Relaxed structures: amorphous LaLuO3 on 4H-SiC

The learned potential PET-MAD made the insulator by melting and quenching. DFT then relaxed each cell, the stacks only partly.

A cell of the glass alone (19 La, 19 Lu and 57 O atoms), relaxed in r2SCAN:
95
Lattice="11.8485 0.1357 -0.1529 0.1357 11.3459 0.2252 -0.1529 0.2252 11.1167" pbc="T T T"
O 6.431 2.048 0.152
O 4.714 4.404 0.25
O 0.964 7.866 0.215
Lu 5.807 11.109 0.301
La 9.435 5.088 0.422
La 2.442 4.917 0.459
Lu 0.464 10.182 0.519
O 3.905 0.929 0.563
O 11.83 4.363 0.63
O 5.098 9.262 1.131
O 8.365 7.423 1.213
O 8.023 10.883 1.199
O 0.314 0.779 1.463
O 9.134 2.282 1.572
Lu 4.987 2.659 1.639
La 6.074 6.129 1.57
O 10.805 9.339 1.637
O 3.795 6.789 1.696
O 2.161 9.733 1.785
O 2.937 3.287 2.084
La 9.977 0.269 2.299
La 2.455 0.842 2.432
Lu 0.645 7.712 2.493
O 6.35 4.069 2.599
La 11.841 3.772 2.933
O 9.579 4.628 2.864
Lu 9.217 8.387 3.027
O 1.387 5.689 3.174
La 3.807 8.832 3.273
O 4.95 1.298 3.423
Lu 8.094 3.106 3.353
O 10.832 7.139 3.523
O 5.952 9.286 3.794
O 7.992 1.081 4.08
La 3.44 4.725 4.1
O 10.79 1.705 4.181
O 1.547 8.424 4.358
O 9.694 10.036 4.365
O 2.045 2.516 4.497
O 8.198 7.321 4.521
O 3.134 10.941 4.635
Lu 6.464 11.176 4.605
Lu 9.501 5.66 4.749
O 5.294 6.088 4.671
O 11.415 4.465 5.196
O 8.123 4.121 5.346
Lu 6.29 7.862 5.321
Lu 9.563 0.387 5.37
Lu 3.818 1.503 5.438
La 0.606 6.529 5.558
O 4.564 3.46 5.844
La 0.397 2.18 6.157
O 7.248 9.664 6.239
La 1.804 9.962 6.199
O 5.571 0.545 6.302
Lu 6.24 4.741 6.27
O 2.579 5.516 6.255
O 4.34 8.582 6.455
O 10.388 6.61 6.631
O 11.657 11.315 6.606
O 7.228 6.622 7.027
La 9.007 8.432 7.094
O 2.484 1.336 7.189
O 8.847 0.808 7.335
O 1.46 8.034 7.419
Lu 6.826 1.491 7.74
Lu 3.403 7.024 7.666
La 3.066 3.875 7.948
La 9.475 4.303 7.943
O 7.193 3.57 8.024
O 11.137 2.567 8.081
La 5.631 9.878 8.066
O 4.97 5.314 8.153
Lu 10.851 11.54 8.61
O 4.673 2.344 8.79
O 10.451 9.404 8.931
Lu 6.482 6.777 9.004
O 7.512 8.63 9.009
O 4.699 7.896 9.228
O 2.186 6.048 9.301
La 0.058 7.253 9.269
Lu 2.894 1.089 9.481
O 10.011 6.106 9.451
O 7.042 11.544 9.655
Lu 5.835 3.826 9.847
O 4.219 10.663 9.794
O 1.963 3.062 9.944
O 1.031 11.448 9.899
O 9.276 3.389 10.06
La 11.647 2.61 10.448
O 10.071 0.381 10.498
O 7.028 5.556 10.624
La 8.722 9.501 10.82
Lu 8.266 1.637 10.877
La 3.315 8.734 10.962

A cell of the glass alone (19 La, 19 Lu and 57 O atoms), relaxed in r2SCAN:
95
Lattice="11.3773 0.0352 -0.1235 0.0352 11.7887 -0.2522 -0.1235 -0.2522 11.4791" pbc="T T T"
O 2.773 1.976 0.116
Lu 6.518 4.03 0.096
O 6.035 2.024 0.176
O 10.289 0.93 0.299
O 4.712 11.219 0.495
O 2.217 4.911 0.602
O 9.873 7.069 0.562
O 2.167 8.702 0.619
O 7.71 10.787 0.561
La 3.824 6.764 0.929
O 9.994 3.386 1.313
La 11.366 8.918 1.546
La 0.144 5.209 1.583
O 5.867 8.174 1.623
Lu 6.373 0.557 1.823
O 1.008 10.96 1.923
O 6.99 4.946 1.955
La 3.368 10.26 2.088
La 3.083 3.098 2.188
La 8.082 7.131 2.172
Lu 10.334 1.438 2.375
O 4.223 5.318 2.715
O 8.071 1.643 2.764
Lu 8.526 3.797 2.805
O 0.883 7.084 2.844
O 4.948 2.013 2.978
O 5.631 11.002 3.145
O 1.013 1.695 3.196
O 9.538 8.535 3.225
O 1.585 4.454 3.48
O 9.495 5.668 3.539
O 3.539 8.252 3.822
La 5.789 8.877 4.032
O 9.903 0.038 4.12
O 10.047 2.939 4.149
Lu 2.742 6.138 4.121
Lu 0.838 11.641 4.102
Lu 5.771 4.948 4.168
O 2.84 11.03 4.369
Lu 10.976 7.155 4.503
O 6.731 6.773 4.615
O 0.368 9.511 4.571
O 7.447 3.674 4.776
Lu 8.508 1.574 4.942
Lu 9.525 9.939 4.906
La 4.832 0.825 4.969
La 0.924 3.083 5.294
O 4.043 5.008 5.441
Lu 2.252 9.161 5.466
Lu 9.297 4.592 5.631
O 7.453 9.545 5.579
O 11.227 5.307 5.733
O 1.653 7.138 5.722
O 3.24 2.147 5.922
O 9.901 8.103 6.166
O 0.707 0.839 6.352
O 6.894 1.214 6.353
O 4.693 10.88 6.533
O 9.481 2.645 6.682
O 9.79 11.031 6.847
La 7.716 7.518 7.037
Lu 3.706 3.796 7.206
La 6.886 11.043 7.344
O 8.612 5.357 7.513
Lu 1.13 5.983 7.458
O 1.553 9.628 7.45
La 2.683 0.2 7.631
O 1.537 3.844 7.585
Lu 10.515 1.117 7.72
Lu 10.692 9.253 7.901
La 7.477 3.133 8.032
O 5.602 4.346 8.03
O 3.044 5.85 8.409
O 8.636 9.178 8.649
O 3.69 1.998 8.865
O 0.041 7.219 8.853
O 8.774 1.304 9.172
Lu 5 6.058 9.214
O 6.773 7.231 9.163
O 6.105 11.101 9.491
O 0.264 1.641 9.645
O 2.794 11.027 9.639
La 2.147 8.707 9.657
La 9.507 6.094 9.781
O 11.201 10.061 9.934
La 1.909 3.446 10.011
La 8.842 11.031 10.244
O 8.088 3.958 10.288
O 4.173 7.789 10.341
O 10.986 4.413 10.413
Lu 4.413 0.644 10.552
Lu 9.837 2.597 10.669
La 6.015 9.151 10.881
O 4.843 4.986 10.99
La 1.018 0.006 11.344

A cell of the glass alone (19 La, 19 Lu and 57 O atoms), relaxed in r2SCAN:
95
Lattice="11.4739 0.4903 0.265 0.4903 11.737 -0.4184 0.265 -0.4184 11.4273" pbc="T T T"
Lu 4.916 10.187 0.084
O 5.641 0.334 0.326
La 10.353 2.239 0.539
La 8.188 8.357 0.606
Lu 11.487 9.71 0.736
Lu 7.587 4.796 0.943
La 10.976 6.217 0.888
O 1.525 7 0.855
La 4.529 6.859 1.039
Lu 6.477 1.946 1.427
O 11.836 11.651 1.494
Lu 2.235 3.25 1.63
O 5.66 8.783 1.633
O 11.473 4.021 1.865
O 10.447 8.323 1.934
O 4.384 2.685 2.072
O 8.964 5.954 2.131
O 4.022 11.062 2.279
O 8.28 3.045 2.392
O 6.054 5.561 2.391
O 2.849 5.196 2.471
Lu 1.884 11.132 2.694
O 8.005 9.275 2.751
O 1.826 1.562 2.941
Lu 1.508 6.768 3.116
O 6.182 0.846 3.235
O 1.188 9.053 3.339
Lu 9.977 4.356 3.464
Lu 3.996 1.282 3.629
La 6.253 10.433 3.564
La 7.537 7.026 3.661
La 10.023 9.887 3.784
La 4.527 4.687 4.027
O 11.489 5.948 4.217
O 8.263 11.298 4.591
La 7.969 1.814 4.665
O 10.352 2.671 4.679
Lu 0.991 2.117 4.911
O 3.109 2.828 4.918
O 2.797 6.934 4.883
O 8.733 5.295 4.999
O 9.072 8.269 5.072
O 1.015 0.017 5.235
O 5.989 6.335 5.15
O 6.132 3.11 5.327
La 1.541 9.136 5.718
O 4.688 0.438 5.772
Lu 10.155 6.76 5.813
O 10.63 10.544 6.075
O 4.025 4.766 6.604
La 7.101 4.801 6.624
La 4.525 7.378 6.58
Lu 4.421 2.526 6.707
O 6.525 9.495 6.693
Lu 8.433 10.905 6.691
La 1.852 5.29 6.756
O 11.819 7.679 6.799
O 0.83 2.998 6.943
O 3.618 9.583 6.901
O 8.732 1.222 7.216
Lu 5.092 11.08 7.242
La 11.023 0.741 7.535
O 9.224 6.685 7.734
O 1.022 10.088 7.921
O 6.005 6.293 8.134
O 2.755 7.202 8.122
O 3.272 1.46 8.246
La 7.424 8.051 8.426
O 5.657 2.97 8.476
O 9.011 9.875 8.481
O 8.041 4.259 8.697
O 6.508 0.084 8.783
La 10.959 8.706 8.827
Lu 2.822 9.349 8.989
Lu 1.574 2.585 9.051
La 7.81 2.068 9.239
La 10.136 4.978 9.174
O 1.235 4.773 9.254
O 4.344 10.803 9.492
O 11.218 2.042 9.639
Lu 5.931 4.778 9.715
O 1.202 8.352 10.099
Lu 2.483 6.458 10.157
Lu 8.2 10.849 10.246
La 4.511 1.37 10.307
O 10.191 6.881 10.495
O 7.016 9.079 10.493
O 4.121 5.208 10.635
O 3.903 8.216 10.735
O 2.452 2.235 11.022
O 6.5 3.03 11.199
O 9.695 3.951 11.211
O 7.018 5.993 11.18
O 9.853 9.712 11.181
O 8.524 0.991 11.346

A cell of the glass alone (19 La, 19 Lu and 57 O atoms), relaxed in r2SCAN:
95
Lattice="11.0496 0.0458 -0.1038 0.0458 11.8107 0.169 -0.1038 0.169 11.6271" pbc="T T T"
Lu 3.092 6.009 0.161
Lu 7.052 1.491 0.324
O 2.521 1.57 0.32
O 1.114 4.566 0.272
La 6.073 8.232 0.323
O 0.271 10.826 0.46
La 9.915 3.989 0.732
La 1.958 9.071 0.685
O 8.316 8.961 1.13
Lu 4.106 11.802 1.103
O 3.813 4.334 1.353
O 8.65 5.854 1.381
La 6.384 4.722 1.505
O 8.604 11.814 1.479
O 8.124 2.83 1.739
Lu 1.979 3.076 1.7
O 5.386 10.017 1.743
O 5.719 0.9 1.967
O 11.009 8.332 2.064
O 2.858 7.312 2.218
Lu 10.084 10.28 2.181
O 2.79 10.65 2.375
O 0.059 2.537 2.59
O 6.049 7.023 2.582
Lu 7.063 10.819 2.842
Lu 9.229 1.569 3.217
La 8.343 7.32 3.171
O 3.087 2.244 3.36
La 4.177 8.975 3.507
O 5.836 3.884 3.686
O 1.363 5.08 3.74
O 8.681 9.631 3.729
O 10.635 11.675 3.712
Lu 5.225 1.807 3.808
La 3.732 5.094 3.761
La 1.847 0.164 3.902
La 1.072 7.436 3.993
O 7.3 0.568 4.117
O 2.209 9.496 4.816
O 6.106 9.649 4.83
O 9.316 2.99 4.902
O 10.062 7.456 5.023
O 4.232 0.27 5.06
O 7.558 5.964 5.069
La 0.678 3.483 5.226
Lu 7.382 3.808 5.327
O 3.823 6.877 5.258
O 3.017 3.937 5.821
Lu 9.206 9.423 5.779
O 6.103 2.203 5.905
La 6.022 7.459 5.95
O 1.266 1.224 6.071
Lu 6.318 11.572 6.066
La 3.692 1.902 6.845
La 9.473 6.042 6.842
O 11.01 9.819 6.786
Lu 2.275 9.85 6.903
O 7.998 8.127 7.06
O 8.242 10.934 7.095
La 10.617 0.256 7.338
O 7.76 4.359 7.443
O 0.608 4.908 7.414
La 3.096 5.552 7.462
O 5.628 0.584 7.826
O 4.154 10.062 7.774
O 2.224 8.037 8.019
O 5.195 6.846 8.087
O 4.797 3.646 8.366
La 6.898 2.328 8.469
O 10.284 7.146 8.6
Lu 7.701 9.366 8.785
O 1.341 10.846 8.756
Lu 0.348 8.824 8.978
O 2.991 1.405 9.055
Lu 4.129 8.372 9.091
O 10.605 1.029 9.492
La 6.778 5.564 9.518
Lu 4.588 11.455 9.523
Lu 0.46 5.556 9.712
O 9.536 9.822 9.748
O 2.688 5.296 9.78
O 5.842 9.701 9.841
O 7.844 1.032 10.139
O 7.572 7.636 10.145
Lu 1.512 0.466 10.327
La 3.949 3.159 10.449
O 9.515 5.191 10.355
O 0.815 7.567 10.801
O 5.128 1.056 10.892
O 6.464 3.553 10.913
Lu 9.45 11.61 10.909
O 3.62 8.145 11.126
O 3.11 10.887 11.072
O 5.325 6.096 11.326
La 9.504 7.64 11.411

A cell of the glass alone (19 La, 19 Lu and 57 O atoms), relaxed in r2SCAN:
95
Lattice="11.3626 0.0944 0.0171 0.0944 11.6923 -0.0407 0.0171 -0.0407 11.4902" pbc="T T T"
Lu 6.675 2.67 0.026
O 0.672 4.646 0.068
Lu 4.595 6.812 0.096
La 0.846 6.973 0.187
La 8.141 7.586 0.69
O 10.578 8.991 0.656
La 9.731 4.175 0.776
O 2.997 8.145 0.792
O 5.098 10.992 0.839
Lu 9.567 10.997 0.89
O 2.278 11.084 0.922
O 7.607 0.709 1.094
O 2.412 2.307 1.394
O 10.835 0.66 1.688
O 3.96 5.121 1.677
O 5.881 7.675 1.746
O 7.513 3.577 1.884
Lu 3.654 0.498 2.136
O 8.512 9.583 2.245
O 9.273 6.376 2.573
O 0.604 7.183 2.631
La 2.112 9.313 2.558
La 6.3 9.994 2.825
Lu 3.407 3.498 3.007
Lu 10.167 8.443 3.011
Lu 7.201 1.697 3.147
O 5.116 1.893 3.092
O 10.226 3.702 3.083
La 0.428 1.815 3.349
La 4.766 6.655 3.534
O 4.03 10.571 3.52
Lu 8.176 4.753 3.702
Lu 11.254 5.539 3.761
O 1.546 4.114 3.896
O 2.648 1.465 3.982
O 0.118 9.819 3.961
O 7.52 11.593 4.302
O 3.04 8.083 4.399
O 6.02 8.415 4.553
O 7.698 2.959 4.786
O 6.628 5.807 4.774
O 4.251 4.103 4.904
O 9.43 8.352 5.093
O 10.83 1.141 5.374
Lu 4.23 1.789 5.414
O 9.592 5.163 5.355
La 9.491 10.827 5.45
O 0.626 6.284 5.586
Lu 7.572 7.587 5.821
La 1.001 8.506 5.782
La 4.383 9.54 5.808
La 2.235 4.546 6.221
La 9.443 2.827 6.289
Lu 5.703 4.713 6.509
O 4.392 0.049 6.57
O 2.631 2.297 6.849
O 6.953 9.457 6.906
O 5.538 2.621 7.141
Lu 10.423 6.128 7.11
O 2.779 8.66 7.227
O 11.135 10.226 7.19
La 1.022 0.503 7.276
O 3.943 5.654 7.277
O 8.688 0.827 7.386
La 6.517 0.165 7.57
O 6.974 6.209 7.551
O 11.059 2.131 8.203
O 9.709 4.45 8.16
O 0.964 5.544 8.165
O 9.317 7.526 8.251
Lu 2.764 6.937 8.664
La 3.939 1.863 8.899
La 6.507 8.34 8.945
O 2.224 0.071 9.349
O 5.432 10.621 9.307
Lu 0.244 3.867 9.4
Lu 8.21 5.51 9.373
La 10.468 9.277 9.377
Lu 9.212 1.584 9.468
O 4.393 7.965 9.745
O 1.241 8.306 9.749
O 7.04 1.145 9.818
O 2.068 2.845 9.802
O 10.172 11.511 10.325
O 8.087 3.622 10.378
O 2.969 5.839 10.526
La 3.293 9.91 10.469
O 6.696 6.564 10.61
O 7.936 9.461 10.642
O 10.552 2.592 10.792
O 4.723 2.912 10.851
O 9.596 6.123 10.924
Lu 6.673 11.136 10.962
La 0.925 0.968 11.227
Lu 2.866 3.95 11.462

A cell of the glass alone (19 La, 19 Lu and 57 O atoms), relaxed in r2SCAN:
95
Lattice="11.4689 0.2193 -0.2201 0.2193 11.5905 0.0578 -0.2201 0.0578 11.372" pbc="T T T"
O 10.622 6.907 -0.052
O 10.427 2.13 0.005
La 3.276 5.321 0.031
O 8.153 3.87 0.081
O 4.777 9.467 0.323
O 3.876 0.554 0.377
Lu 9.162 8.468 0.362
Lu 2.753 10.215 0.5
O 7.025 0.959 0.569
O 1.065 11.483 0.944
O 9.603 10.528 0.95
O 1.359 8.658 1.123
La 1.505 2.254 1.337
O 0.114 4.216 1.285
La 6.027 3.171 1.566
O 3.494 3.618 1.653
La 5.573 7.888 1.871
Lu 11.393 10.388 1.992
O 3.592 6.66 2.109
O 8.609 7.355 2.141
La 9.852 2.962 2.199
La 10.968 6.399 2.21
Lu 8.347 11.711 2.423
O 6.128 5.237 2.592
O 6.759 10.253 2.663
O 7.808 2.309 2.912
La 4.737 11.533 3.018
O 10.28 0.36 3.051
Lu 2.118 7.861 3.12
O 3.536 9.494 3.069
O 11.373 8.636 3.215
O 5.167 2.065 3.516
O 0.399 2.399 3.538
La 3.841 4.821 3.718
O 9.886 4.949 3.726
O 1.533 5.728 3.676
La 7.789 6.142 3.945
O 5.997 7.829 4.401
O 2.394 0.149 4.472
O 8.062 11.71 4.633
Lu 0.35 0.612 4.746
Lu 6.928 2.003 4.871
Lu 7.206 9.732 4.931
O 2.835 3.45 5.176
La 0.598 4.16 5.233
O 1.981 8.234 5.262
O 5.35 10.709 5.312
Lu 3.429 9.787 5.457
La 10.975 8.484 5.573
O 8.543 8.061 5.802
O 6.579 5.037 5.859
Lu 3.084 1.594 6.054
O 8.6 2.529 6.136
O 11.349 10.942 6.075
Lu 5.462 6.984 6.322
O 0.838 1.854 6.425
O 3.835 5.683 6.435
O 5.332 1.809 6.454
O 0.302 6.115 6.469
La 9.205 0.521 6.975
O 7.58 10.536 7.037
Lu 2.19 6.959 7.125
O 3.994 8.401 7.076
La 8.734 4.717 7.154
O 3.31 11.178 7.23
La 5.017 3.887 7.496
Lu 5.618 11.399 7.535
O 0.735 8.551 7.846
Lu 1.393 10.562 8.015
O 3.028 2.486 8.115
O 10.67 3.847 8.255
O 6.157 7.005 8.308
La 7.998 8.651 8.485
Lu 0.82 2.346 8.553
O 7.121 3.835 8.608
O -0.004 0.419 8.984
O 8.864 6.132 9.003
O 8.584 0.869 9.211
O 5.905 10.04 9.158
O 5.459 1.136 9.385
O 2.36 6.654 9.377
La 4.364 8.319 9.501
O 9.903 9.501 9.817
O 2.183 9.759 9.896
Lu 3.673 2.15 10.14
Lu 7.295 2.235 10.07
La 0.446 7.984 10.122
La 6.838 5.749 10.275
La 10.204 4.562 10.42
Lu 10.177 0.26 10.48
O 1.678 3.011 10.492
O 4.863 3.827 10.496
O 7.222 8.183 10.753
Lu 5.774 11.148 10.998
O 4.857 6.675 11.138

A periodic stack with two interfaces, and hydrogen caps where the channel is cut (120 C, 24 H, 18 La, 18 Lu, 66 O and 120 Si atoms), relaxed in r2SCAN:
366
Lattice="9.2284 5.328 0 -9.2284 5.328 0 0 0 46.6077" pbc="T T T"
Si 6.159 5.326 0.029
Si -6.223 5.382 0.019
Si -3.025 5.351 0.036
Si 0.059 5.375 0.03
Si -4.575 7.945 -0.004
Si -1.507 7.967 0.002
Si -0.02 10.621 0.036
Si 1.562 8.047 0.054
C -3.065 1.801 0.576
C 0.047 1.784 0.564
C -1.494 4.434 0.601
C 4.611 4.435 0.576
C -4.62 4.489 0.569
C 1.575 4.486 0.636
C 3.108 7.138 0.611
C 3.093 1.804 0.653
C -7.702 4.468 0.683
C -3.043 7.103 0.651
C 0.032 7.127 0.657
C -1.548 9.756 0.654
Si -3.075 1.782 2.494
Si 0.011 1.777 2.494
Si 3.079 1.781 2.523
Si -7.694 4.446 2.54
Si -4.619 4.449 2.495
Si -1.529 4.435 2.509
Si 1.548 4.449 2.516
Si 4.609 4.436 2.495
Si -3.071 7.104 2.525
Si 0.005 7.108 2.527
Si 3.085 7.106 2.504
Si -1.54 9.761 2.526
C -1.538 0.888 3.142
C 1.538 0.888 3.142
C -6.152 3.552 3.142
C -3.076 3.552 3.142
C 0 3.552 3.142
C 3.076 3.552 3.142
C 6.152 3.552 3.142
C -4.614 6.216 3.142
C -1.538 6.216 3.142
C 1.538 6.216 3.142
C 4.614 6.216 3.142
C 0 8.88 3.142
Si -1.538 0.888 5.036
Si 1.538 0.888 5.036
Si -6.152 3.552 5.036
Si -3.076 3.552 5.036
Si 0 3.552 5.036
Si 3.076 3.552 5.036
Si 6.152 3.552 5.036
Si -4.614 6.216 5.036
Si -1.538 6.216 5.036
Si 1.538 6.216 5.036
Si 4.614 6.216 5.036
Si 0 8.88 5.036
C -3.076 1.776 5.666
C 0 1.776 5.666
C 3.076 1.776 5.666
C -7.69 4.44 5.666
C -4.614 4.44 5.666
C -1.538 4.44 5.666
C 1.538 4.44 5.666
C 4.614 4.44 5.666
C 7.69 4.44 5.666
C -3.076 7.104 5.666
C 0 7.104 5.666
C 3.076 7.104 5.666
Si -3.076 1.776 7.554
Si 0 1.776 7.554
Si 3.076 1.776 7.554
Si -7.69 4.44 7.554
Si -4.614 4.44 7.554
Si -1.538 4.44 7.554
Si 1.538 4.44 7.554
Si 4.614 4.44 7.554
Si 7.69 4.44 7.554
Si -3.076 7.104 7.554
Si 0 7.104 7.554
Si 3.076 7.104 7.554
C 0 0 8.178
C -4.614 2.664 8.178
C -1.538 2.664 8.178
C 1.538 2.664 8.178
C 4.614 2.664 8.178
C -6.152 5.328 8.178
C -3.076 5.328 8.178
C 0 5.328 8.178
C 3.076 5.328 8.178
C 6.152 5.328 8.178
C -1.538 7.992 8.178
C 1.538 7.992 8.178
Si 0 0 10.071
Si -4.614 2.664 10.071
Si -1.538 2.664 10.071
Si 1.538 2.664 10.071
Si 4.614 2.664 10.071
Si -6.152 5.328 10.071
Si -3.076 5.328 10.071
Si 0 5.328 10.071
Si 3.076 5.328 10.071
Si 6.152 5.328 10.071
Si -1.538 7.992 10.071
Si 1.538 7.992 10.071
C -3.076 1.776 10.702
C 0 1.776 10.702
C 3.076 1.776 10.702
C -7.69 4.44 10.702
C -4.614 4.44 10.702
C -1.538 4.44 10.702
C 1.538 4.44 10.702
C 4.614 4.44 10.702
C 7.69 4.44 10.702
C -3.076 7.104 10.702
C 0 7.104 10.702
C 3.076 7.104 10.702
H -3.076 1.776 11.772
H 0 1.776 11.772
H 3.076 1.776 11.772
H -7.69 4.44 11.772
H -4.614 4.44 11.772
H -1.538 4.44 11.772
H 1.538 4.44 11.772
H 4.614 4.44 11.772
H 7.69 4.44 11.772
H -3.076 7.104 11.772
H 0 7.104 11.772
H 3.076 7.104 11.772
H -3.076 1.776 15.632
H 0 1.776 15.632
H 3.076 1.776 15.632
H -7.69 4.44 15.632
H -4.614 4.44 15.632
H -1.538 4.44 15.632
H 1.538 4.44 15.632
H 4.614 4.44 15.632
H 7.69 4.44 15.632
H -3.076 7.104 15.632
H 0 7.104 15.632
H 3.076 7.104 15.632
C -3.076 1.776 16.702
C 0 1.776 16.702
C 3.076 1.776 16.702
C -7.69 4.44 16.702
C -4.614 4.44 16.702
C -1.538 4.44 16.702
C 1.538 4.44 16.702
C 4.614 4.44 16.702
C 7.69 4.44 16.702
C -3.076 7.104 16.702
C 0 7.104 16.702
C 3.076 7.104 16.702
Si 0 0 17.333
Si -4.614 2.664 17.333
Si -1.538 2.664 17.333
Si 1.538 2.664 17.333
Si 4.614 2.664 17.333
Si -6.152 5.328 17.333
Si -3.076 5.328 17.333
Si 0 5.328 17.333
Si 3.076 5.328 17.333
Si 6.152 5.328 17.333
Si -1.538 7.992 17.333
Si 1.538 7.992 17.333
C 0 0 19.227
C -4.614 2.664 19.227
C -1.538 2.664 19.227
C 1.538 2.664 19.227
C 4.614 2.664 19.227
C -6.152 5.328 19.227
C -3.076 5.328 19.227
C 0 5.328 19.227
C 3.076 5.328 19.227
C 6.152 5.328 19.227
C -1.538 7.992 19.227
C 1.538 7.992 19.227
Si -3.076 1.776 19.85
Si 0 1.776 19.85
Si 3.076 1.776 19.85
Si -7.69 4.44 19.85
Si -4.614 4.44 19.85
Si -1.538 4.44 19.85
Si 1.538 4.44 19.85
Si 4.614 4.44 19.85
Si 7.69 4.44 19.85
Si -3.076 7.104 19.85
Si 0 7.104 19.85
Si 3.076 7.104 19.85
C -3.076 1.776 21.738
C 0 1.776 21.738
C 3.076 1.776 21.738
C -7.69 4.44 21.738
C -4.614 4.44 21.738
C -1.538 4.44 21.738
C 1.538 4.44 21.738
C 4.614 4.44 21.738
C 7.69 4.44 21.738
C -3.076 7.104 21.738
C 0 7.104 21.738
C 3.076 7.104 21.738
Si -1.538 0.888 22.369
Si 1.538 0.888 22.369
Si -6.152 3.552 22.369
Si -3.076 3.552 22.369
Si 0 3.552 22.369
Si 3.076 3.552 22.369
Si 6.152 3.552 22.369
Si -4.614 6.216 22.369
Si -1.538 6.216 22.369
Si 1.538 6.216 22.369
Si 4.614 6.216 22.369
Si 0 8.88 22.369
C -1.538 0.888 24.262
C 1.538 0.888 24.262
C -6.152 3.552 24.262
C -3.076 3.552 24.262
C 0 3.552 24.262
C 3.076 3.552 24.262
C 6.152 3.552 24.262
C -4.614 6.216 24.262
C -1.538 6.216 24.262
C 1.538 6.216 24.262
C 4.614 6.216 24.262
C 0 8.88 24.262
Si 0.001 1.768 24.895
Si -4.62 4.436 24.873
Si -1.551 4.437 24.889
Si 1.539 4.443 24.923
Si 4.617 4.44 24.907
Si 7.687 4.439 24.901
Si -6.15 7.101 24.906
Si -3.081 7.108 24.877
Si -0.009 7.09 24.877
Si 3.088 7.1 24.895
Si 6.147 7.098 24.889
Si 1.528 9.753 24.888
C -4.645 4.434 26.735
C -0.038 7.046 26.735
C -3.098 7.118 26.733
C -0.002 1.747 26.812
C -1.6 4.413 26.77
C 4.614 4.434 26.806
C -6.163 7.08 26.819
C 3.107 7.09 26.78
C 6.141 7.081 26.773
C 1.499 9.698 26.782
C -1.552 9.757 26.807
C 1.528 4.439 26.867
Si -1.566 2.634 27.363
Si 1.53 2.644 27.419
Si -4.59 2.695 27.412
Si -6.191 5.258 27.359
Si -0.092 5.296 27.429
Si 6.14 5.323 27.442
Si -3.151 5.371 27.363
Si -1.554 7.941 27.377
Si 1.51 7.867 27.355
Si -4.597 7.994 27.448
Si -0.006 10.605 27.415
Si 3.11 5.337 27.462
O 1.487 7.582 28.946
O -1.564 2.575 29.023
O -6.332 5.164 28.995
O -3.319 5.498 28.96
O -1.542 7.933 28.986
O 1.51 2.575 29.119
O 4.594 2.701 29.073
O -4.405 2.801 29.051
O -0.29 5.163 29.052
O 3.225 5.405 29.122
O 6.169 5.38 29.122
O -0.011 10.569 29.132
Lu -6.019 6.942 30.123
Lu -2.563 4.125 30.215
Lu -1.571 9.511 30.198
Lu 1.763 9.05 30.32
Lu -0.175 1.881 30.405
Lu 4.709 6.501 30.409
La 1.367 5.01 30.518
O -0.711 3.681 31.434
O 3.085 7.723 31.496
O -0.027 8.611 31.481
O -6.725 5.336 31.603
O -3.445 2.552 31.81
O 2.35 2.829 31.758
O 8.209 5.846 31.873
O -3.221 5.188 32.192
O 4.649 5.054 32.278
Lu -5.128 4.17 32.504
O 1.235 5.716 32.807
Lu 3.892 3.125 33.157
Lu -1.986 3.436 33.157
La -0.3 7.422 33.303
La -8.145 5.79 33.509
O -3.038 8.126 33.518
La 6.71 5.091 33.612
La 3.245 6.601 33.636
O -5.455 6.246 33.863
O 2.463 8.993 34.061
O -0.313 2.423 34.158
Lu -3.272 6.12 34.241
O -1.253 5.308 34.288
O -3.909 3.771 34.537
Lu 0.719 4.314 34.478
O 2.917 4.197 34.645
O -0.473 9.456 34.613
O 5.184 6.002 35.16
O 1.326 6.531 35.497
Lu -5.616 4.765 35.573
O -7.541 5.569 36.144
O -4.114 6.161 36.318
La 0.858 8.659 36.485
O 1.01 3.793 36.61
La -3.593 2.213 36.721
La 2.869 5.419 36.877
O 3.356 8.305 36.937
O -2.407 3.913 37.591
La 1.805 1.939 37.698
Lu -0.408 4.579 38.032
Lu -3.509 5.585 38.189
O 1.427 5.822 38.611
O 4.6 6.325 38.568
O 1.038 9.166 38.802
O -1.643 6.116 39.017
O 0.317 2.957 39.18
O 3.356 3.023 39.204
O -5.256 5.156 39.289
La 2.975 8.108 39.462
O -2.223 9.095 40.013
La 4.98 4.6 40.231
La -0.194 10.132 40.628
La 1.465 4.551 40.694
Lu -5.842 6.704 40.738
La -1.872 6.911 41.123
O 2.777 6.496 41.299
O -7.229 5.433 41.705
O -4.092 6.739 41.8
O 2.577 3.031 42.087
O -0.239 5.341 42.128
O -0.388 8.426 42.2
O -1.113 0.673 42.449
O 5.36 4.657 42.508
O -3.01 3.83 42.594
La 5.907 6.97 43.349
La 1.293 6.878 43.44
La 0.993 1.243 43.604
La -4.681 5.128 43.615
Lu -1.651 9.52 43.749
Lu 3.747 3.802 43.757
Lu -1.343 4.452 43.827
O -1.429 2.616 44.879
O -4.587 2.837 44.889
O 3.086 5.466 44.883
O 1.783 2.895 44.959
O -2.884 5.343 44.987
O 6.177 5.298 44.994
O 0.131 5.433 44.994
O -6.448 5.492 44.994
O -4.54 7.77 44.965
O -1.469 7.894 44.986
O -0.158 10.505 45.001
O 1.612 8.188 45.053
Si -4.613 2.717 46.539
Si -1.495 2.648 46.564
Si 1.612 2.739 46.598
Si 3.09 5.387 46.554
